Relaxed surfaces of YB2 (P6/mmm)

Miller indices refer to the conventional cell with roughly a = 3.3 Å, c = 3.8 Å. A slab's termination, or an adsorbate's site, needn't be the most stable one. Unless it was free, the lattice is the bulk crystal's, which may come from another functional.

A (10-11) slab (14 B and 7 Y atoms), relaxed in r2SCAN+rVV10:
21
Lattice="3.2942 0 0 1.6471 4.7987 0 0 0 29.8283" pbc="T T F"
Y 3.294 3.125 7.926
B 1.647 0.988 7.955
B 3.294 0.443 8.438
B 1.647 4.026 9.939
Y 1.647 1.421 10.378
B 3.294 3.504 10.683
B 3.294 2.386 12.251
Y 1.647 4.501 12.601
B 1.647 1.83 13.016
B 1.647 0.695 14.536
Y 3.294 2.813 14.914
B 3.294 0.132 15.292
B 1.647 3.797 16.813
Y 1.647 1.126 17.227
B 3.294 3.24 17.577
B 3.294 2.123 19.145
Y 1.647 4.205 19.451
B 1.647 1.601 19.889
B 1.647 0.385 21.39
Y 3.294 2.502 21.902
B 1.647 4.639 21.873

A (11-21) slab (40 B and 20 Y atoms), relaxed in r2SCAN+rVV10:
60
Lattice="5.0735 0 0 1.3432 9.4364 0 0 0 30.4485" pbc="T T F"
B 5.231 5.257 8
Y 2.65 4.803 8.059
Y 4.061 0.752 8.381
B 5.83 6.718 8.391
B 4.578 5.99 9.331
B 1.566 1.278 9.366
B 2.581 2.67 9.398
B 5.622 7.84 9.456
Y 3.127 8.136 9.796
Y 5.154 3.388 9.864
B 0.392 0.882 10.72
B 2.582 3.969 10.673
B 3.591 5.567 10.663
B 5.726 8.815 10.768
Y 1.105 6.143 11.351
Y 2.955 1.424 11.532
B 0.404 2.048 12.229
B 1.459 3.608 12.2
B 3.589 6.77 12.175
B 4.65 8.311 12.203
Y 4.013 4.173 12.933
Y 2.151 8.897 12.967
B 3.333 0.031 13.747
B 4.409 1.619 13.743
B 1.467 4.766 13.683
B 2.531 6.324 13.685
Y 1.869 2.184 14.481
Y 5.066 6.899 14.45
B 4.402 2.757 15.232
B 5.471 4.329 15.216
B 2.533 7.473 15.209
B 3.61 9.05 15.239
Y 4.808 0.187 15.998
Y 2.931 4.902 15.968
B 5.464 5.466 16.705
B 1.467 7.055 16.702
B 2.269 0.762 16.763
B 3.333 2.32 16.766
Y 0.787 2.913 17.515
Y 3.992 7.625 17.481
B 3.341 3.478 18.248
B 4.396 5.038 18.219
B 1.493 8.211 18.245
B 1.211 0.316 18.273
Y 1.844 5.662 18.916
Y 3.695 0.943 19.097
B 4.408 6.204 19.728
B 5.491 7.707 19.681
B 1.209 1.519 19.786
B 2.218 3.117 19.775
Y 4.719 3.698 20.584
Y 3.016 8.387 20.652
B 5.594 8.683 20.993
B 0.222 1.096 21.117
B 2.218 4.416 21.05
B 3.234 5.808 21.082
B 4.043 0.368 22.058
Y 5.812 6.333 22.068
B 4.643 1.829 22.448
Y 2.15 2.283 22.389

A (21-31) slab (20 B and 10 Y atoms), relaxed in r2SCAN+rVV10:
30
Lattice="5.0735 0 0 -0.2737 6.8825 0 0 0 24.9925" pbc="T T F"
Y 2.991 2.263 7.762
B 2.242 6.37 8.103
B 3.057 5.017 8.237
Y 0.621 4.536 8.668
B 0.492 1.922 8.835
B 1.487 0.436 9.037
B 3.276 4.14 9.747
Y 3.826 6.876 9.934
B 4.405 2.612 10.06
B 1.221 6.398 10.785
Y 1.879 2.236 10.943
B 2.249 4.916 11.119
B 4.39 1.839 11.819
Y 4.799 4.517 11.968
B 0.405 0.3 12.167
B 2.255 4.132 12.826
Y 2.661 6.798 13.024
B 3.344 2.594 13.174
B 0.138 6.399 13.874
Y 0.782 2.196 14.05
B 1.166 4.917 14.207
B 3.329 1.82 14.932
Y 3.634 4.439 15.058
B 4.458 0.292 15.245
B 1.174 3.997 15.955
B 2.169 2.51 16.157
Y 1.766 6.779 16.325
B 4.403 6.298 16.755
B 0.145 4.945 16.889
Y 4.743 2.17 17.23

A (21-33) slab (26 B and 13 Y atoms), relaxed in r2SCAN+rVV10:
39
Lattice="5.0735 0 0 -1.0694 8.6497 0 0 0 25.4912" pbc="T T F"
Y 3.016 6.027 7.76
B 0.354 6.884 7.984
B 0.33 5.267 8.205
Y 2.932 0.399 8.487
B 0.327 1.201 8.778
B -0.693 8.123 8.781
Y 1.825 3.353 9.343
B 4.392 4.296 9.315
B 4.403 2.393 9.589
B 3.284 7.311 10.12
B 3.311 5.412 10.38
Y 0.828 6.401 10.368
B 3.306 1.65 10.944
Y 0.813 0.72 11.163
B 2.256 8.456 11.211
B 2.247 4.633 11.744
Y -0.284 3.719 11.894
B 2.253 2.786 12.024
B 1.198 7.693 12.607
Y 3.73 6.734 12.746
B 1.189 5.776 12.885
B 1.204 2.032 13.467
Y 3.741 1.1 13.597
B 1.21 0.186 13.747
Y 2.643 4.098 14.328
B 0.131 5.012 14.28
B 0.15 3.168 14.547
Y 1.56 7.067 15.123
B -0.924 8.056 15.111
B 4.176 6.157 15.371
B 4.127 2.425 15.903
Y 1.631 1.465 16.149
B 4.138 0.523 16.176
B 3.13 3.617 16.713
B 3.08 5.345 16.71
Y 0.524 4.419 17.004
B 2.057 8.201 17.286
B 2.033 6.584 17.507
Y -0.629 7.441 17.731

A (11-22) slab (20 B and 10 Y atoms), relaxed in r2SCAN+rVV10:
30
Lattice="5.0735 0 0 0 5.7057 0 0 0 26.5741" pbc="T T F"
Y 0.057 0 7.599
B 2.435 0.812 7.959
B 2.435 4.894 7.959
Y 3.969 2.853 8.818
B 1.443 1.92 8.915
B 1.443 3.786 8.915
B 0.383 0.95 10.135
B 0.383 4.756 10.135
Y 2.98 0 10.259
B 4.388 1.925 11.391
Y 1.851 2.853 11.383
B 4.388 3.781 11.391
Y 0.783 0 12.654
B 3.33 0.957 12.682
B 3.33 4.749 12.682
B 2.265 1.896 13.892
Y 4.813 2.853 13.92
B 2.265 3.809 13.892
Y 3.744 0 15.191
B 1.207 0.928 15.183
B 1.207 4.777 15.183
Y 2.615 2.853 16.315
B 0.139 1.903 16.439
B 0.139 3.803 16.439
B 4.153 0.933 17.659
B 4.153 4.773 17.659
Y 1.626 0 17.756
B 3.161 2.041 18.615
B 3.161 3.665 18.615
Y 0.465 2.853 18.975

A (21-32) slab (44 B and 22 Y atoms), relaxed in r2SCAN+rVV10:
66
Lattice="5.0735 0 0 -1.5914 15.1871 0 0 0 25.6537" pbc="T T F"
Y 4.884 0.103 7.704
B -0.137 13.011 8.309
Y 3.428 4.555 8.359
B 0.977 5.228 8.364
B 0.853 14.338 8.448
Y 2.371 12.185 8.494
B 1.85 6.495 8.625
B 4.729 2.357 9.084
B 3.855 10.061 9.204
B 0.718 3.828 9.277
Y 1.287 9.188 9.328
B -0.193 11.49 9.256
Y 2.163 1.637 9.47
B 2.819 7.048 9.855
B 2.022 14.543 9.885
B 4.708 0.943 10.195
B 3.839 8.613 10.164
Y 0.191 6.333 10.499
Y -0.582 13.883 10.566
B 1.786 4.015 10.784
B 0.976 11.605 10.807
B 2.826 5.531 11.072
B 1.997 13.136 11.105
Y 4.273 3.31 11.421
Y 3.454 10.939 11.49
B 0.697 1.055 11.736
B -0.081 8.671 11.685
B 1.753 2.587 12.031
B 0.941 10.192 12.012
Y 2.424 7.939 12.309
Y 3.195 0.328 12.388
B 3.889 5.664 12.642
B 3.057 13.27 12.696
B -0.097 7.212 12.958
B -0.929 14.818 13.012
Y 1.357 4.968 13.266
Y 0.536 12.544 13.344
B 2.799 2.709 13.622
B 2.019 10.291 13.642
B 3.855 4.241 13.918
B 3.041 11.812 13.968
Y 0.279 1.986 14.233
Y -0.494 9.544 14.164
B 0.963 7.347 14.549
B 0.134 14.952 14.582
B 1.985 8.878 14.846
B 2.766 1.281 14.87
Y 3.542 6.6 15.087
Y 2.769 14.15 15.155
B -0.156 4.353 15.459
B -0.878 11.87 15.49
B 0.938 5.94 15.769
B 0.141 13.435 15.799
Y 2.388 3.659 16.183
Y 1.673 11.295 16.325
B 3.834 1.468 16.377
B 3.153 8.992 16.398
B -0.895 10.422 16.45
B -0.178 2.939 16.57
B 1.11 13.988 17.029
B 2.107 6.145 17.206
Y 0.589 8.298 17.16
B 3.574 0.067 17.289
Y 1.123 0.741 17.295
B 3.097 7.472 17.345
Y -0.333 5.193 17.95

A (21-32) slab (22 B and 11 Y atoms), relaxed in r2SCAN+rVV10 with the first 13 atoms held:
33
Lattice="5.0735 0 0 -0.7957 7.5935 0 0 0 25.3399" pbc="T T F"
B 1.741 2.592 10.787
Y 3.208 0.336 11.101
B 3.88 5.674 11.415
B -0.124 7.215 11.729
Y 1.343 4.96 12.042
B 2.81 2.704 12.356
B 3.88 4.245 12.67
Y 0.274 1.989 12.984
B 0.945 7.327 13.297
B 2.81 1.275 13.611
Y 3.482 6.613 13.925
B -0.124 4.357 14.239
B 0.945 5.898 14.552
Y 2.31 1.615 8.093
B -0.122 2.268 8.071
B 0.746 3.539 8.32
B 2.808 7.029 8.857
B 4.693 0.849 8.962
Y 0.249 6.182 8.994
B 1.732 4.059 9.574
B 2.778 5.61 9.871
Y 4.194 3.339 10.213
B 0.716 1.028 10.491
Y 2.468 3.613 14.799
B 3.862 1.367 15.175
B -0.131 2.967 15.482
Y 1.356 0.663 15.866
B 2.069 6.022 16.094
B 3.066 7.521 16.267
B 1.017 3.189 16.91
Y -0.502 5.354 16.894
B 2.018 4.505 17.058
Y 3.696 2.212 17.651

A (11-22) slab (40 B and 20 Y atoms), relaxed in r2SCAN+rVV10:
60
Lattice="5.0735 0 0 0 11.4114 0 0 0 27.8267" pbc="T T F"
Y 0.088 0 7.654
B 2.515 0.823 7.981
B 2.515 10.588 7.981
Y 3.996 2.899 8.773
Y 3.996 8.513 8.773
B 1.444 1.935 8.941
B 1.444 9.476 8.941
B 1.398 3.655 9.179
B 1.398 7.756 9.179
B 0.334 0.957 10.15
Y 2.906 5.706 10.068
B 0.334 10.455 10.15
B 0.411 4.721 10.16
B 0.411 6.69 10.16
Y 2.953 0 10.269
B 4.394 1.929 11.392
B 4.38 3.803 11.395
B 4.38 7.608 11.395
B 4.394 9.483 11.392
Y 1.884 2.837 11.469
Y 1.884 8.574 11.469
B 3.313 4.775 12.636
Y 0.78 5.706 12.625
B 3.313 6.637 12.636
Y 0.782 0 12.653
B 3.338 0.96 12.686
B 3.338 10.451 12.686
B 2.263 1.906 13.913
Y 4.8 2.877 13.913
B 2.263 3.824 13.913
B 2.263 7.587 13.913
Y 4.8 8.534 13.913
B 2.263 9.505 13.913
B 1.188 0.96 15.14
B 1.188 10.451 15.14
Y 3.744 0 15.174
B 1.213 4.775 15.191
Y 3.746 5.706 15.202
B 1.213 6.637 15.191
B 0.132 1.929 16.434
Y 2.642 2.837 16.358
B 0.146 3.803 16.432
B 0.146 7.608 16.432
Y 2.642 8.574 16.358
B 0.132 9.483 16.434
Y 1.573 0 17.558
B 4.192 0.957 17.677
B 4.115 4.721 17.667
B 4.115 6.69 17.667
B 4.192 10.455 17.677
Y 1.62 5.706 17.758
B 3.128 3.655 18.648
B 3.128 7.756 18.648
B 3.082 1.935 18.886
B 3.082 9.476 18.886
Y 0.53 2.899 19.054
Y 0.53 8.513 19.054
B 2.011 0.823 19.846
B 2.011 10.588 19.846
Y 4.438 0 20.173

A (0001) slab (16 B and 8 Y atoms), relaxed in r2SCAN+rVV10:
24
Lattice="3.2942 0 0 0 5.7057 0 0 0 30.7343" pbc="T T F"
Y 0 0 7.835
B 1.647 1.025 9.557
B 0 1.911 9.585
B 0 3.795 9.585
B 1.647 4.681 9.557
Y 0 0 11.491
Y 1.647 2.853 11.516
B 1.647 0.944 13.446
B 0 1.894 13.43
B 0 3.812 13.43
B 1.647 4.762 13.446
Y 0 0 15.368
Y 1.647 2.853 15.367
B 1.647 0.959 17.304
B 0 1.909 17.288
B 0 3.796 17.288
B 1.647 4.746 17.304
Y 0 0 19.218
Y 1.647 2.853 19.244
B 1.647 0.942 21.149
B 1.647 4.763 21.149
B 0 1.828 21.177
B 0 3.877 21.177
Y 1.647 2.853 22.899

A (30-32) slab (48 B and 24 Y atoms), relaxed in r2SCAN+rVV10:
72
Lattice="3.2942 0 0 0 25.811 0 0 0 25.5355" pbc="T T F"
Y 0 25.701 7.773
B 1.647 10.277 7.874
Y 1.647 7.746 8.125
B 0 10.128 8.232
B 1.647 23.794 8.168
Y 1.647 21.171 8.547
B 0 5.891 8.71
B 0 23.312 8.804
B 0 19.157 8.915
Y 0 16.518 9.216
Y 0 3.348 9.27
B 1.647 5.461 9.363
B 1.647 18.672 9.497
B 1.647 1.185 9.608
B 1.647 14.478 9.558
Y 1.647 11.867 9.882
B 0 9.391 9.97
B 0 13.979 10.11
B 0 0.846 10.372
B 0 22.387 10.443
Y 1.647 24.546 10.509
B 1.647 9.037 10.776
B 1.647 4.635 11.022
Y 0 6.894 10.959
B 1.647 17.684 11.093
Y 0 19.903 11.27
B 1.647 21.991 11.277
B 0 12.933 11.734
B 0 4.293 11.874
Y 1.647 15.183 11.915
B 0 17.272 11.902
Y 1.647 2.197 12.032
B 0 0.028 12.133
B 1.647 8.23 12.55
Y 0 10.386 12.488
B 1.647 12.52 12.545
B 1.647 21.152 12.991
Y 0 23.285 13.048
B 1.647 25.442 12.986
B 0 7.833 13.402
Y 1.647 5.663 13.503
B 0 16.4 13.633
Y 1.647 18.489 13.621
B 0 3.568 13.661
B 0 20.739 13.802
B 1.647 11.68 14.259
Y 0 13.769 14.266
B 1.647 15.987 14.443
B 1.647 3.225 14.514
Y 0 0.967 14.577
B 1.647 24.635 14.759
Y 1.647 9.126 15.027
B 0 11.284 15.093
B 0 7.014 15.163
B 0 19.693 15.426
B 0 24.28 15.565
Y 1.647 21.805 15.653
B 1.647 6.675 15.927
B 1.647 15 16.039
B 1.647 19.193 15.977
B 1.647 2.4 16.173
Y 0 4.512 16.265
Y 0 17.154 16.319
B 0 14.515 16.621
B 0 10.359 16.731
B 0 1.97 16.826
Y 1.647 12.501 16.989
B 0 23.544 17.303
Y 1.647 0.114 17.411
B 1.647 9.878 17.368
B 1.647 23.395 17.661
Y 0 7.971 17.763

A (31-41) slab (56 B and 28 Y atoms), relaxed in r2SCAN+rVV10:
84
Lattice="5.0735 0 0 0.2483 18.4422 0 0 0 26.1515" pbc="T T F"
Y 0.334 18.335 7.657
B 2.065 6.424 8.282
Y 0.606 11.606 8.334
B 4.929 15.716 8.269
Y 2.912 2.369 8.355
B 2.955 5.141 8.531
B 0.663 14.383 8.558
B 2.911 18.218 8.729
B 0.177 8.953 8.933
Y 0.498 4.646 8.973
B 1.107 7.554 8.985
Y 3.308 13.962 9.035
B 3.891 16.748 9.112
B 0.375 1.985 9.396
B 3.186 11.378 9.466
B 4.205 9.907 9.829
B 1.496 0.586 9.873
Y 3.721 7.223 9.907
B 3.188 4.45 10.115
B 0.896 13.669 10.138
Y 1.427 16.402 10.055
B 4.355 2.933 10.604
B 2.027 12.195 10.609
Y 4.039 0.304 10.804
Y 1.707 9.572 10.754
B 1.153 6.823 10.906
B 3.886 16.028 10.947
B 2.209 5.36 11.388
B 4.912 14.592 11.436
Y 1.827 2.685 11.507
Y 4.559 11.919 11.527
B 1.492 0.009 11.709
B 4.175 9.221 11.661
B 0.126 7.756 12.14
Y 4.77 5.063 12.24
B 2.803 16.964 12.228
Y 2.385 14.288 12.312
B 1.996 11.612 12.439
B 4.392 2.401 12.453
B 0.427 0.909 12.976
Y 2.648 7.456 13.034
B 3.066 10.149 12.952
Y 0.261 16.677 13.118
B 2.234 4.781 13.175
B 4.917 13.984 13.199
B 3.342 3.29 13.698
B 0.913 12.521 13.712
Y 0.524 9.845 13.839
Y 2.964 0.627 13.911
B 0.106 7.169 13.924
B 2.783 16.377 14.012
B 1.169 5.682 14.442
B 3.808 14.911 14.49
Y 0.834 3.006 14.645
Y 3.424 12.214 14.624
B 3.071 9.541 14.716
B 0.452 0.33 14.763
B 4.096 8.105 15.204
B 1.757 17.31 15.246
Y 3.696 5.387 15.348
Y 1.202 14.561 15.397
B 3.38 2.757 15.548
B 0.882 11.938 15.543
B 4.547 1.241 16.037
B 2.013 10.463 16.014
Y 1.482 7.731 16.096
Y 4.261 16.91 16.244
B 1.165 5.105 16.279
B 3.777 14.226 16.322
B 4.797 12.755 16.686
B 2.285 3.705 16.756
B 4.092 7.385 17.039
Y 4.674 10.171 17.116
Y 2.163 1.045 17.178
B 2.732 15.18 17.218
B 1.802 16.579 17.166
B 5.071 5.915 17.423
B 4.779 0.549 17.621
B 2.246 9.75 17.594
Y 4.822 3.322 17.796
Y 2.304 12.527 17.818
B 3.054 8.417 17.882
B 0.844 17.709 17.869
Y 2.575 5.798 18.495
